Relaxed surfaces of Ge4Se3S (P-1)

Miller indices refer to the conventional cell with roughly a = 5.9 Å, b = 5.9 Å, c = 11.8 Å, alpha = 101.4°, beta = 102.2°, gamma = 100.5°. A slab's termination, or an adsorbate's site, needn't be the most stable one. Unless it was free, the lattice is the bulk crystal's, which may come from another functional.

A (001) slab with CO added as an adsorbate (CGe8OS2Se6), relaxed in r2SCAN+rVV10 with the first 8 atoms held:
18
Lattice="5.8768 0 0 1.0835 5.7763 0 0 0 22.0466" pbc="T T F"
Ge 2.085 5.387 5.741
Ge 4.439 2.458 5.809
Se 1.105 2.157 5.907
Se 4.6 5.009 5.924
S 4.016 2.105 8.16
Se 1.689 5.067 8.228
Ge 1.621 2.499 8.408
Ge 5.036 5.462 8.421
Ge 1.91 0.403 11.149
Ge 5.46 3.22 11.13
Se 2.924 3.61 11.302
S 5.389 0.801 11.39
Se 5.891 3.671 13.632
Ge 4.968 0.449 13.741
Se 2.419 0.737 13.656
Ge 2.532 3.283 13.792
C 1.787 4.069 16.781
O 1.8 5.177 16.992
